Relaxed structures from a DFT study of these cases:
- a 2-atom Al cluster on Al(111)
- a single Al adatom on Al(111)
- a 3-atom Al cluster on Al(111)
- a 4-atom Al cluster on Al(111)
- a 5-atom Al cluster on Al(111)
- a 6-atom Al cluster on Al(111)

They can include metastable forms and reference structures, such as a clean host or a free molecule. Learned potentials proposed many of the starting structures, and made any amorphous part.

A slab (Al65), relaxed in r2SCAN+rVV10 with the first 32 atoms held:
65
Lattice="11.284 0 0 5.642 9.7722 0 0 0 25.4" pbc="T T F"
Al 1.41 0.814 2
Al 4.232 0.814 2
Al 7.052 0.814 2
Al 9.874 0.814 2
Al 2.821 3.257 2
Al 5.642 3.257 2
Al 8.463 3.257 2
Al 11.284 3.257 2
Al 4.232 5.7 2
Al 7.052 5.7 2
Al 9.874 5.7 2
Al 12.694 5.7 2
Al 5.642 8.143 2
Al 8.463 8.143 2
Al 11.284 8.143 2
Al 14.105 8.143 2
Al 2.821 1.629 4.303
Al 5.642 1.629 4.303
Al 8.463 1.629 4.303
Al 11.284 1.629 4.303
Al 4.232 4.072 4.303
Al 7.052 4.072 4.303
Al 9.874 4.072 4.303
Al 12.694 4.072 4.303
Al 5.642 6.515 4.303
Al 8.463 6.515 4.303
Al 11.284 6.515 4.303
Al 14.105 6.515 4.303
Al 7.052 8.958 4.303
Al 9.874 8.958 4.303
Al 12.694 8.958 4.303
Al 15.516 8.958 4.303
Al 4.24 2.435 6.586
Al 7.052 2.438 6.585
Al 9.864 2.435 6.585
Al 12.694 2.444 6.578
Al 5.643 4.888 6.576
Al 8.461 4.888 6.576
Al 11.287 4.899 6.585
Al 14.101 4.899 6.586
Al 7.052 7.328 6.575
Al 9.878 7.333 6.585
Al 12.694 7.338 6.589
Al 15.51 7.332 6.585
Al 8.475 9.769 6.585
Al 11.29 9.77 6.589
Al 14.099 9.77 6.589
Al 16.913 9.769 6.585
Al 1.41 0.728 8.864
Al 4.26 0.799 8.914
Al 7.053 0.811 8.909
Al 9.846 0.799 8.915
Al 2.9 3.302 8.868
Al 5.664 3.26 8.893
Al 8.443 3.261 8.892
Al 11.207 3.303 8.864
Al 4.244 5.718 8.892
Al 7.053 5.702 8.893
Al 9.863 5.72 8.892
Al 12.695 5.734 8.912
Al 5.633 8.126 8.892
Al 8.471 8.127 8.892
Al 11.288 8.147 8.909
Al 14.102 8.146 8.909
Al 12.692 2.443 10.873

A slab (Al65), relaxed in RPBE with the first 32 atoms held:
65
Lattice="11.4993 0 0 5.7497 9.9587 0 0 0 25.8846" pbc="T T F"
Al 1.437 0.83 2.038
Al 4.313 0.83 2.038
Al 7.187 0.83 2.038
Al 10.062 0.83 2.038
Al 2.875 3.319 2.038
Al 5.75 3.319 2.038
Al 8.624 3.319 2.038
Al 11.499 3.319 2.038
Al 4.313 5.809 2.038
Al 7.187 5.809 2.038
Al 10.062 5.809 2.038
Al 12.936 5.809 2.038
Al 5.75 8.298 2.038
Al 8.625 8.298 2.038
Al 11.499 8.298 2.038
Al 14.374 8.298 2.038
Al 2.875 1.66 4.385
Al 5.75 1.66 4.385
Al 8.625 1.66 4.385
Al 11.499 1.66 4.385
Al 4.313 4.15 4.385
Al 7.187 4.15 4.385
Al 10.062 4.15 4.385
Al 12.936 4.15 4.385
Al 5.75 6.639 4.385
Al 8.625 6.639 4.385
Al 11.499 6.639 4.385
Al 14.374 6.639 4.385
Al 7.187 9.129 4.385
Al 10.062 9.129 4.385
Al 12.936 9.129 4.385
Al 15.812 9.129 4.385
Al 4.321 2.482 6.69
Al 7.187 2.485 6.689
Al 10.052 2.482 6.689
Al 12.936 2.491 6.681
Al 5.751 4.981 6.68
Al 8.623 4.981 6.679
Al 11.502 4.993 6.689
Al 14.37 4.992 6.69
Al 7.187 7.467 6.679
Al 10.067 7.473 6.689
Al 12.937 7.478 6.693
Al 15.806 7.472 6.689
Al 8.636 9.956 6.689
Al 11.506 9.956 6.693
Al 14.368 9.956 6.693
Al 17.236 9.955 6.689
Al 1.437 0.741 9.003
Al 7.188 0.827 9.049
Al 5.772 3.323 9.032
Al 8.604 3.324 9.031
Al 2.955 3.365 9.007
Al 11.421 3.366 9.003
Al 4.325 5.827 9.032
Al 7.188 5.811 9.033
Al 10.051 5.829 9.032
Al 5.741 8.281 9.031
Al 8.633 8.282 9.032
Al 11.503 8.303 9.049
Al 14.37 8.301 9.049
Al 4.341 0.814 9.054
Al 10.034 0.815 9.055
Al 12.938 5.843 9.052
Al 12.934 2.49 11.051

A slab (Al65), relaxed in PBEsol with the first 32 atoms held:
65
Lattice="11.3542 0 0 5.6771 9.833 0 0 0 25.558" pbc="T T F"
Al 1.419 0.819 2.012
Al 4.258 0.819 2.012
Al 7.096 0.819 2.012
Al 9.935 0.819 2.012
Al 2.838 3.277 2.012
Al 5.677 3.277 2.012
Al 8.516 3.277 2.012
Al 11.354 3.277 2.012
Al 4.258 5.735 2.012
Al 7.096 5.735 2.012
Al 9.935 5.735 2.012
Al 12.773 5.735 2.012
Al 5.677 8.194 2.012
Al 8.516 8.194 2.012
Al 11.354 8.194 2.012
Al 14.193 8.194 2.012
Al 2.838 1.639 4.33
Al 5.677 1.639 4.33
Al 8.516 1.639 4.33
Al 11.354 1.639 4.33
Al 4.258 4.097 4.33
Al 7.096 4.097 4.33
Al 9.935 4.097 4.33
Al 12.773 4.097 4.33
Al 5.677 6.556 4.33
Al 8.516 6.556 4.33
Al 11.354 6.556 4.33
Al 14.193 6.556 4.33
Al 7.096 9.014 4.33
Al 9.935 9.014 4.33
Al 12.773 9.014 4.33
Al 15.613 9.014 4.33
Al 4.266 2.448 6.616
Al 9.927 2.448 6.616
Al 1.419 2.458 6.612
Al 7.096 2.454 6.612
Al 5.679 4.918 6.604
Al 8.514 4.918 6.603
Al 11.359 4.929 6.616
Al 14.188 4.929 6.616
Al 7.096 7.373 6.604
Al 9.939 7.377 6.612
Al 12.774 7.381 6.619
Al 15.608 7.377 6.612
Al 8.529 9.831 6.615
Al 11.359 9.831 6.619
Al 14.188 9.831 6.619
Al 17.018 9.831 6.616
Al 1.419 0.722 8.902
Al 7.096 0.816 8.946
Al 2.922 3.326 8.904
Al 5.698 3.28 8.928
Al 8.494 3.28 8.928
Al 11.27 3.327 8.903
Al 7.096 5.736 8.924
Al 4.271 5.753 8.928
Al 9.922 5.754 8.928
Al 5.668 8.175 8.928
Al 8.524 8.175 8.928
Al 11.358 8.196 8.946
Al 14.19 8.196 8.946
Al 4.284 0.805 8.962
Al 9.91 0.805 8.962
Al 12.774 5.766 8.962
Al 12.771 2.458 10.898

A slab (Al66), relaxed in r2SCAN+rVV10 with the first 32 atoms held:
66
Lattice="11.284 0 0 5.642 9.7722 0 0 0 25.4" pbc="T T F"
Al 1.41 0.814 2
Al 4.232 0.814 2
Al 7.052 0.814 2
Al 9.874 0.814 2
Al 2.821 3.257 2
Al 5.642 3.257 2
Al 8.463 3.257 2
Al 11.284 3.257 2
Al 4.232 5.7 2
Al 7.052 5.7 2
Al 9.874 5.7 2
Al 12.694 5.7 2
Al 5.642 8.143 2
Al 8.463 8.143 2
Al 11.284 8.143 2
Al 14.105 8.143 2
Al 2.821 1.629 4.303
Al 5.642 1.629 4.303
Al 8.463 1.629 4.303
Al 11.284 1.629 4.303
Al 4.232 4.072 4.303
Al 7.052 4.072 4.303
Al 9.874 4.072 4.303
Al 12.694 4.072 4.303
Al 5.642 6.515 4.303
Al 8.463 6.515 4.303
Al 11.284 6.515 4.303
Al 14.105 6.515 4.303
Al 7.052 8.958 4.303
Al 9.874 8.958 4.303
Al 12.694 8.958 4.303
Al 15.516 8.958 4.303
Al 0.008 0.008 6.589
Al 2.816 0.004 6.589
Al 5.641 0.005 6.578
Al 8.461 0.01 6.596
Al 1.407 2.433 6.588
Al 4.227 2.445 6.6
Al 9.864 2.45 6.587
Al 7.046 2.456 6.595
Al 5.676 4.868 6.56
Al 8.451 4.887 6.593
Al 11.276 4.885 6.598
Al 14.057 4.86 6.559
Al 7.049 7.334 6.601
Al 9.87 7.33 6.578
Al 12.695 7.33 6.614
Al 15.514 7.384 6.561
Al 4.203 5.711 8.64
Al 1.403 0.816 8.922
Al 4.216 0.813 8.899
Al 7.038 0.83 8.917
Al 9.876 0.835 8.899
Al 11.268 3.247 8.9
Al 2.792 3.252 8.926
Al 8.477 3.252 8.894
Al 9.859 5.709 8.917
Al 5.63 8.163 8.936
Al 8.46 8.162 8.899
Al 11.262 8.159 8.888
Al 5.638 3.22 8.96
Al 7.095 5.727 8.952
Al 12.638 5.686 8.968
Al 14.089 8.208 8.961
Al 5.373 5.072 10.91
Al 14.343 6.396 10.929

A slab (Al66), relaxed in r2SCAN+rVV10 with the first 32 atoms held:
66
Lattice="11.284 0 0 5.642 9.7722 0 0 0 25.4" pbc="T T F"
Al 1.41 0.814 2
Al 4.232 0.814 2
Al 7.052 0.814 2
Al 9.874 0.814 2
Al 2.821 3.257 2
Al 5.642 3.257 2
Al 8.463 3.257 2
Al 11.284 3.257 2
Al 4.232 5.7 2
Al 7.052 5.7 2
Al 9.874 5.7 2
Al 12.694 5.7 2
Al 5.642 8.143 2
Al 8.463 8.143 2
Al 11.284 8.143 2
Al 14.105 8.143 2
Al 2.821 1.629 4.303
Al 5.642 1.629 4.303
Al 8.463 1.629 4.303
Al 11.284 1.629 4.303
Al 4.232 4.072 4.303
Al 7.052 4.072 4.303
Al 9.874 4.072 4.303
Al 12.694 4.072 4.303
Al 5.642 6.515 4.303
Al 8.463 6.515 4.303
Al 11.284 6.515 4.303
Al 14.105 6.515 4.303
Al 7.052 8.958 4.303
Al 9.874 8.958 4.303
Al 12.694 8.958 4.303
Al 15.516 8.958 4.303
Al 5.621 0.001 6.601
Al 4.227 2.445 6.596
Al 7.043 2.443 6.578
Al 9.87 2.445 6.609
Al 12.691 2.508 6.553
Al 5.636 4.895 6.591
Al 8.458 4.888 6.577
Al 11.279 4.886 6.607
Al 14.113 4.906 6.586
Al 4.238 7.334 6.601
Al 7.04 7.334 6.611
Al 9.875 7.331 6.579
Al 12.683 7.329 6.586
Al 8.495 9.75 6.56
Al 14.088 9.764 6.578
Al 16.891 9.757 6.575
Al 1.44 0.904 8.649
Al 6.995 0.816 8.916
Al 9.748 0.801 8.896
Al 2.837 3.333 8.885
Al 5.625 3.269 8.902
Al 8.427 3.267 8.886
Al 7.032 5.693 8.899
Al 9.873 5.671 8.915
Al 12.692 5.707 8.907
Al 4.248 5.751 8.929
Al 8.495 8.043 8.898
Al 11.296 8.123 8.889
Al 14.082 8.126 8.891
Al 4.221 0.821 9.001
Al 11.272 3.261 9.016
Al 5.668 8.23 9.035
Al 11.374 1.204 10.91
Al 8.039 9.685 10.902

A slab (Al66), relaxed in RPBE with the first 32 atoms held:
66
Lattice="11.4993 0 0 5.7497 9.9587 0 0 0 25.8846" pbc="T T F"
Al 1.437 0.83 2.038
Al 4.313 0.83 2.038
Al 7.187 0.83 2.038
Al 10.062 0.83 2.038
Al 2.875 3.319 2.038
Al 5.75 3.319 2.038
Al 8.624 3.319 2.038
Al 11.499 3.319 2.038
Al 4.313 5.809 2.038
Al 7.187 5.809 2.038
Al 10.062 5.809 2.038
Al 12.936 5.809 2.038
Al 5.75 8.298 2.038
Al 8.625 8.298 2.038
Al 11.499 8.298 2.038
Al 14.374 8.298 2.038
Al 2.875 1.66 4.385
Al 5.75 1.66 4.385
Al 8.625 1.66 4.385
Al 11.499 1.66 4.385
Al 4.313 4.15 4.385
Al 7.187 4.15 4.385
Al 10.062 4.15 4.385
Al 12.936 4.15 4.385
Al 5.75 6.639 4.385
Al 8.625 6.639 4.385
Al 11.499 6.639 4.385
Al 14.374 6.639 4.385
Al 7.187 9.129 4.385
Al 10.062 9.129 4.385
Al 12.936 9.129 4.385
Al 15.812 9.129 4.385
Al 5.727 0.003 6.705
Al 4.309 2.489 6.699
Al 7.18 2.489 6.679
Al 10.062 2.49 6.723
Al 12.932 2.563 6.659
Al 5.749 4.985 6.685
Al 8.62 4.977 6.678
Al 11.491 4.976 6.71
Al 14.382 4.998 6.681
Al 4.321 7.473 6.698
Al 7.177 7.475 6.719
Al 10.061 7.472 6.686
Al 12.921 7.471 6.687
Al 8.662 9.933 6.675
Al 17.211 9.938 6.687
Al 14.359 9.953 6.683
Al 1.463 0.931 8.783
Al 7.122 0.832 9.046
Al 5.733 3.329 9.03
Al 8.588 3.328 9.021
Al 2.892 3.405 9.019
Al 7.165 5.795 9.03
Al 10.06 5.778 9.046
Al 12.927 5.821 9.038
Al 4.329 5.862 9.049
Al 11.504 8.282 9.031
Al 14.346 8.278 9.022
Al 9.921 0.814 9.06
Al 8.652 8.182 9.064
Al 4.299 0.841 9.159
Al 11.486 3.334 9.178
Al 5.771 8.383 9.177
Al 11.593 1.266 11.084
Al 8.191 9.882 11.073

A slab (Al66), relaxed in PBEsol with the first 32 atoms held:
66
Lattice="11.3542 0 0 5.6771 9.833 0 0 0 25.558" pbc="T T F"
Al 1.419 0.819 2.012
Al 4.258 0.819 2.012
Al 7.096 0.819 2.012
Al 9.935 0.819 2.012
Al 2.838 3.277 2.012
Al 5.677 3.277 2.012
Al 8.516 3.277 2.012
Al 11.354 3.277 2.012
Al 4.258 5.735 2.012
Al 7.096 5.735 2.012
Al 9.935 5.735 2.012
Al 12.773 5.735 2.012
Al 5.677 8.194 2.012
Al 8.516 8.194 2.012
Al 11.354 8.194 2.012
Al 14.193 8.194 2.012
Al 2.838 1.639 4.33
Al 5.677 1.639 4.33
Al 8.516 1.639 4.33
Al 11.354 1.639 4.33
Al 4.258 4.097 4.33
Al 7.096 4.097 4.33
Al 9.935 4.097 4.33
Al 12.773 4.097 4.33
Al 5.677 6.556 4.33
Al 8.516 6.556 4.33
Al 11.354 6.556 4.33
Al 14.193 6.556 4.33
Al 7.096 9.014 4.33
Al 9.935 9.014 4.33
Al 12.773 9.014 4.33
Al 15.613 9.014 4.33
Al 5.657 0.002 6.63
Al 4.253 2.459 6.625
Al 7.089 2.458 6.607
Al 9.933 2.46 6.64
Al 12.77 2.531 6.578
Al 5.674 4.923 6.616
Al 8.511 4.916 6.606
Al 11.348 4.916 6.634
Al 14.202 4.935 6.613
Al 4.265 7.379 6.629
Al 7.083 7.379 6.641
Al 9.937 7.376 6.608
Al 12.761 7.375 6.615
Al 8.553 9.808 6.588
Al 14.175 9.826 6.605
Al 16.993 9.812 6.603
Al 1.446 0.912 8.667
Al 9.802 0.804 8.935
Al 5.66 3.288 8.935
Al 8.482 3.286 8.927
Al 2.852 3.351 8.932
Al 7.075 5.726 8.936
Al 12.768 5.745 8.942
Al 8.545 8.085 8.938
Al 11.361 8.177 8.935
Al 14.17 8.176 8.928
Al 4.248 0.828 9.04
Al 7.036 0.821 8.951
Al 9.935 5.706 8.95
Al 4.274 5.786 8.958
Al 11.341 3.289 9.057
Al 5.703 8.281 9.084
Al 11.451 1.238 10.937
Al 8.087 9.755 10.927

A slab (Al67), relaxed in r2SCAN+rVV10 with the first 32 atoms held:
67
Lattice="11.284 0 0 5.642 9.7722 0 0 0 25.4" pbc="T T F"
Al 1.41 0.814 2
Al 4.232 0.814 2
Al 7.052 0.814 2
Al 9.874 0.814 2
Al 2.821 3.257 2
Al 5.642 3.257 2
Al 8.463 3.257 2
Al 11.284 3.257 2
Al 4.232 5.7 2
Al 7.052 5.7 2
Al 9.874 5.7 2
Al 12.694 5.7 2
Al 5.642 8.143 2
Al 8.463 8.143 2
Al 11.284 8.143 2
Al 14.105 8.143 2
Al 2.821 1.629 4.303
Al 5.642 1.629 4.303
Al 8.463 1.629 4.303
Al 11.284 1.629 4.303
Al 4.232 4.072 4.303
Al 7.052 4.072 4.303
Al 9.874 4.072 4.303
Al 12.694 4.072 4.303
Al 5.642 6.515 4.303
Al 8.463 6.515 4.303
Al 11.284 6.515 4.303
Al 14.105 6.515 4.303
Al 7.052 8.958 4.303
Al 9.874 8.958 4.303
Al 12.694 8.958 4.303
Al 15.516 8.958 4.303
Al 0.005 0.003 6.571
Al 5.64 0.002 6.572
Al 8.464 0.004 6.56
Al 4.236 2.446 6.591
Al 7.032 2.44 6.581
Al 9.898 2.439 6.58
Al 12.694 2.446 6.591
Al 2.822 4.883 6.571
Al 5.629 4.87 6.581
Al 8.464 4.887 6.589
Al 11.3 4.87 6.581
Al 4.235 7.328 6.56
Al 12.693 7.328 6.561
Al 7.061 7.353 6.58
Al 9.867 7.352 6.581
Al 8.465 9.771 6.591
Al 8.465 3.197 8.828
Al 7.001 5.732 8.827
Al 9.93 5.733 8.828
Al 1.414 0.816 8.896
Al 4.232 0.817 8.897
Al 7.046 0.788 8.874
Al 9.882 0.787 8.872
Al 2.823 3.257 8.897
Al 4.205 5.709 8.874
Al 12.725 5.71 8.875
Al 14.106 8.144 8.851
Al 5.623 8.165 8.872
Al 11.307 8.165 8.875
Al 5.606 3.237 8.984
Al 11.324 3.237 8.983
Al 8.465 8.189 8.984
Al 7.114 4.108 10.994
Al 9.817 4.108 10.994
Al 8.465 6.448 10.994

A slab (Al67), relaxed in r2SCAN+rVV10 with the first 32 atoms held:
67
Lattice="11.284 0 0 5.642 9.7722 0 0 0 25.4" pbc="T T F"
Al 1.41 0.814 2
Al 4.232 0.814 2
Al 7.052 0.814 2
Al 9.874 0.814 2
Al 2.821 3.257 2
Al 5.642 3.257 2
Al 8.463 3.257 2
Al 11.284 3.257 2
Al 4.232 5.7 2
Al 7.052 5.7 2
Al 9.874 5.7 2
Al 12.694 5.7 2
Al 5.642 8.143 2
Al 8.463 8.143 2
Al 11.284 8.143 2
Al 14.105 8.143 2
Al 2.821 1.629 4.303
Al 5.642 1.629 4.303
Al 8.463 1.629 4.303
Al 11.284 1.629 4.303
Al 4.232 4.072 4.303
Al 7.052 4.072 4.303
Al 9.874 4.072 4.303
Al 12.694 4.072 4.303
Al 5.642 6.515 4.303
Al 8.463 6.515 4.303
Al 11.284 6.515 4.303
Al 14.105 6.515 4.303
Al 7.052 8.958 4.303
Al 9.874 8.958 4.303
Al 12.694 8.958 4.303
Al 15.516 8.958 4.303
Al 2.82 0 6.587
Al 8.464 0.008 6.555
Al 7.047 2.44 6.572
Al 9.879 2.44 6.572
Al 4.226 2.452 6.595
Al 12.698 2.452 6.594
Al 2.821 4.878 6.594
Al 5.649 4.883 6.555
Al 8.463 4.893 6.572
Al 11.277 4.882 6.555
Al 4.239 7.334 6.593
Al 7.042 7.33 6.594
Al 9.882 7.329 6.594
Al 12.688 7.334 6.594
Al 5.637 9.763 6.594
Al 11.289 9.763 6.595
Al 4.311 5.656 8.822
Al 12.616 5.656 8.82
Al 14.106 8.236 8.822
Al 1.407 0.817 8.909
Al 4.233 0.816 8.907
Al 7.05 0.85 8.879
Al 9.875 0.852 8.881
Al 5.672 3.238 8.879
Al 11.253 3.24 8.878
Al 8.462 3.257 8.854
Al 7.085 5.683 8.881
Al 9.842 5.682 8.878
Al 8.463 8.14 8.909
Al 2.819 3.207 8.972
Al 5.688 8.171 8.973
Al 11.239 8.168 8.972
Al 14.104 4.95 10.978
Al 12.749 7.298 10.978
Al 15.459 7.297 10.978

A slab (Al67), relaxed in r2SCAN+rVV10 with the first 32 atoms held:
67
Lattice="11.284 0 0 5.642 9.7722 0 0 0 25.4" pbc="T T F"
Al 1.41 0.814 2
Al 4.232 0.814 2
Al 7.052 0.814 2
Al 9.874 0.814 2
Al 2.821 3.257 2
Al 5.642 3.257 2
Al 8.463 3.257 2
Al 11.284 3.257 2
Al 4.232 5.7 2
Al 7.052 5.7 2
Al 9.874 5.7 2
Al 12.694 5.7 2
Al 5.642 8.143 2
Al 8.463 8.143 2
Al 11.284 8.143 2
Al 14.105 8.143 2
Al 2.821 1.629 4.303
Al 5.642 1.629 4.303
Al 8.463 1.629 4.303
Al 11.284 1.629 4.303
Al 4.232 4.072 4.303
Al 7.052 4.072 4.303
Al 9.874 4.072 4.303
Al 12.694 4.072 4.303
Al 5.642 6.515 4.303
Al 8.463 6.515 4.303
Al 11.284 6.515 4.303
Al 14.105 6.515 4.303
Al 7.052 8.958 4.303
Al 9.874 8.958 4.303
Al 12.694 8.958 4.303
Al 15.516 8.958 4.303
Al 0.005 0.005 6.586
Al 2.818 0.001 6.59
Al 5.64 0.004 6.578
Al 8.465 0.012 6.589
Al 1.407 2.437 6.585
Al 4.225 2.442 6.595
Al 9.869 2.447 6.593
Al 7.051 2.451 6.594
Al 5.669 4.873 6.561
Al 8.458 4.885 6.594
Al 11.276 4.881 6.592
Al 14.069 4.864 6.56
Al 7.051 7.336 6.597
Al 9.87 7.329 6.579
Al 12.699 7.326 6.621
Al 15.519 7.37 6.561
Al 4.204 5.711 8.676
Al 1.405 0.816 8.916
Al 4.214 0.809 8.903
Al 7.038 0.828 8.915
Al 9.88 0.836 8.903
Al 2.793 3.249 8.916
Al 5.631 3.213 8.941
Al 11.27 3.244 8.907
Al 8.477 3.251 8.901
Al 7.093 5.734 8.937
Al 9.859 5.708 8.92
Al 5.632 8.167 8.925
Al 8.46 8.162 8.908
Al 11.266 8.155 8.895
Al 14.097 8.216 8.944
Al 12.634 5.673 8.953
Al 5.432 5.023 10.919
Al 14.267 6.443 10.934
Al 4.212 5.726 13.153

A slab (Al67), relaxed in RPBE with the first 32 atoms held:
67
Lattice="11.4993 0 0 5.7497 9.9587 0 0 0 25.8846" pbc="T T F"
Al 1.437 0.83 2.038
Al 4.313 0.83 2.038
Al 7.187 0.83 2.038
Al 10.062 0.83 2.038
Al 2.875 3.319 2.038
Al 5.75 3.319 2.038
Al 8.624 3.319 2.038
Al 11.499 3.319 2.038
Al 4.313 5.809 2.038
Al 7.187 5.809 2.038
Al 10.062 5.809 2.038
Al 12.936 5.809 2.038
Al 5.75 8.298 2.038
Al 8.625 8.298 2.038
Al 11.499 8.298 2.038
Al 14.374 8.298 2.038
Al 2.875 1.66 4.385
Al 5.75 1.66 4.385
Al 8.625 1.66 4.385
Al 11.499 1.66 4.385
Al 4.313 4.15 4.385
Al 7.187 4.15 4.385
Al 10.062 4.15 4.385
Al 12.936 4.15 4.385
Al 5.75 6.639 4.385
Al 8.625 6.639 4.385
Al 11.499 6.639 4.385
Al 14.374 6.639 4.385
Al 7.187 9.129 4.385
Al 10.062 9.129 4.385
Al 12.936 9.129 4.385
Al 15.812 9.129 4.385
Al 0.003 0.002 6.672
Al 5.746 0.002 6.672
Al 8.624 0.004 6.658
Al 4.316 2.492 6.701
Al 7.164 2.488 6.696
Al 10.084 2.488 6.696
Al 12.932 2.492 6.701
Al 2.875 4.976 6.671
Al 5.736 4.961 6.696
Al 8.624 4.979 6.716
Al 11.512 4.961 6.696
Al 4.316 7.467 6.659
Al 7.197 7.49 6.696
Al 10.052 7.49 6.696
Al 12.933 7.467 6.659
Al 8.624 9.954 6.701
Al 1.437 0.83 9.035
Al 4.312 0.83 9.035
Al 7.177 0.801 9.009
Al 10.071 0.801 9.009
Al 2.874 3.319 9.035
Al 8.624 3.251 8.992
Al 4.282 5.815 9.009
Al 7.127 5.844 8.992
Al 10.121 5.844 8.992
Al 12.966 5.815 9.009
Al 5.729 8.322 9.008
Al 11.519 8.322 9.009
Al 14.374 8.299 8.985
Al 5.71 3.297 9.162
Al 11.538 3.297 9.162
Al 8.624 8.344 9.162
Al 7.244 4.183 11.195
Al 10.004 4.183 11.194
Al 8.624 6.572 11.194

A slab (Al67), relaxed in PBEsol with the first 32 atoms held:
67
Lattice="11.3542 0 0 5.6771 9.833 0 0 0 25.558" pbc="T T F"
Al 1.419 0.819 2.012
Al 4.258 0.819 2.012
Al 7.096 0.819 2.012
Al 9.935 0.819 2.012
Al 2.838 3.277 2.012
Al 5.677 3.277 2.012
Al 8.516 3.277 2.012
Al 11.354 3.277 2.012
Al 4.258 5.735 2.012
Al 7.096 5.735 2.012
Al 9.935 5.735 2.012
Al 12.773 5.735 2.012
Al 5.677 8.194 2.012
Al 8.516 8.194 2.012
Al 11.354 8.194 2.012
Al 14.193 8.194 2.012
Al 2.838 1.639 4.33
Al 5.677 1.639 4.33
Al 8.516 1.639 4.33
Al 11.354 1.639 4.33
Al 4.258 4.097 4.33
Al 7.096 4.097 4.33
Al 9.935 4.097 4.33
Al 12.773 4.097 4.33
Al 5.677 6.556 4.33
Al 8.516 6.556 4.33
Al 11.354 6.556 4.33
Al 14.193 6.556 4.33
Al 7.096 9.014 4.33
Al 9.935 9.014 4.33
Al 12.773 9.014 4.33
Al 15.613 9.014 4.33
Al 0.005 0.003 6.599
Al 5.675 0.002 6.6
Al 8.517 0.004 6.588
Al 4.262 2.461 6.619
Al 7.075 2.455 6.609
Al 9.959 2.455 6.609
Al 12.773 2.461 6.619
Al 2.839 4.914 6.6
Al 5.664 4.9 6.609
Al 8.517 4.918 6.617
Al 11.371 4.9 6.609
Al 4.262 7.374 6.588
Al 7.105 7.398 6.609
Al 9.929 7.398 6.609
Al 12.771 7.374 6.589
Al 8.517 9.831 6.619
Al 1.422 0.821 8.934
Al 4.259 0.822 8.935
Al 7.09 0.792 8.912
Al 9.944 0.792 8.91
Al 8.517 3.217 8.865
Al 2.84 3.278 8.935
Al 4.231 5.745 8.912
Al 12.804 5.745 8.912
Al 7.045 5.768 8.865
Al 9.991 5.769 8.866
Al 5.658 8.216 8.91
Al 11.377 8.216 8.912
Al 14.194 8.195 8.889
Al 5.641 3.257 9.022
Al 11.395 3.257 9.022
Al 8.518 8.24 9.022
Al 7.158 4.134 11.045
Al 9.878 4.133 11.045
Al 8.518 6.488 11.045

A slab (Al67), relaxed in RPBE with the first 32 atoms held:
67
Lattice="11.4993 0 0 5.7497 9.9587 0 0 0 25.8846" pbc="T T F"
Al 1.437 0.83 2.038
Al 4.313 0.83 2.038
Al 7.187 0.83 2.038
Al 10.062 0.83 2.038
Al 2.875 3.319 2.038
Al 5.75 3.319 2.038
Al 8.624 3.319 2.038
Al 11.499 3.319 2.038
Al 4.313 5.809 2.038
Al 7.187 5.809 2.038
Al 10.062 5.809 2.038
Al 12.936 5.809 2.038
Al 5.75 8.298 2.038
Al 8.625 8.298 2.038
Al 11.499 8.298 2.038
Al 14.374 8.298 2.038
Al 2.875 1.66 4.385
Al 5.75 1.66 4.385
Al 8.625 1.66 4.385
Al 11.499 1.66 4.385
Al 4.313 4.15 4.385
Al 7.187 4.15 4.385
Al 10.062 4.15 4.385
Al 12.936 4.15 4.385
Al 5.75 6.639 4.385
Al 8.625 6.639 4.385
Al 11.499 6.639 4.385
Al 14.374 6.639 4.385
Al 7.187 9.129 4.385
Al 10.062 9.129 4.385
Al 12.936 9.129 4.385
Al 15.812 9.129 4.385
Al 0.007 0.004 6.683
Al 2.874 0 6.684
Al 5.748 0.001 6.677
Al 8.625 0.007 6.695
Al 1.437 2.481 6.682
Al 4.307 2.49 6.704
Al 7.183 2.498 6.701
Al 10.054 2.495 6.69
Al 5.779 4.963 6.681
Al 8.616 4.979 6.7
Al 11.494 4.976 6.696
Al 14.334 4.955 6.673
Al 7.184 7.474 6.705
Al 10.061 7.47 6.677
Al 12.945 7.464 6.742
Al 15.813 7.515 6.675
Al 4.279 5.822 8.81
Al 1.429 0.832 9.037
Al 4.293 0.824 9.033
Al 7.169 0.846 9.043
Al 10.066 0.854 9.031
Al 8.633 3.316 9.036
Al 11.48 3.305 9.033
Al 10.043 5.818 9.043
Al 8.621 8.32 9.033
Al 11.479 8.311 9.025
Al 2.839 3.308 9.058
Al 5.733 3.267 9.114
Al 12.862 5.777 9.125
Al 7.231 5.852 9.109
Al 5.738 8.329 9.066
Al 14.363 8.384 9.118
Al 5.526 5.126 11.093
Al 14.534 6.562 11.104
Al 4.28 5.835 13.377
